Relaxed structures from a DFT study of gaseous AsH(OMe); name: hydrido(methoxo)arsenic

They can include metastable forms and fragments. An ion may have rearranged or come apart. Learned potentials proposed many of the starting structures.

The neutral form of AsH(OMe) (1 As, 1 C, 4 H and 1 O atoms, doublet), relaxed in ωB97X-D3(BJ):
7
pbc="F F F"
As -1.58 0.896 0.913
H -0.228 1.575 1.161
C 0.422 -0.491 -0.423
O -0.962 -0.407 -0.124
H 0.565 -1.353 -1.076
H 0.769 0.411 -0.939
H 1.014 -0.63 0.488

The cation of AsH(OMe) (1 As, 1 C, 4 H and 1 O atoms, charge +1, singlet), relaxed in ωB97X-D3(BJ):
7
pbc="F F F"
As -1.337 1.122 1.051
H -0.04 1.907 0.805
C 0.361 -0.616 -0.413
O -0.887 -0.29 0.271
H 0.091 -0.852 -1.441
H 1.051 0.226 -0.36
H 0.76 -1.496 0.087

The anion of AsH(OMe) (1 As, 1 C, 4 H and 1 O atoms, charge -1, singlet), relaxed in ωB97X-D3(BJ):
7
pbc="F F F"
As -1.733 0.929 0.316
H -1.074 1.022 1.713
C 0.6 -0.379 -0.412
O -0.761 -0.589 -0.207
H 1.048 -1.301 -0.819
H 0.792 0.447 -1.117
H 1.127 -0.129 0.525
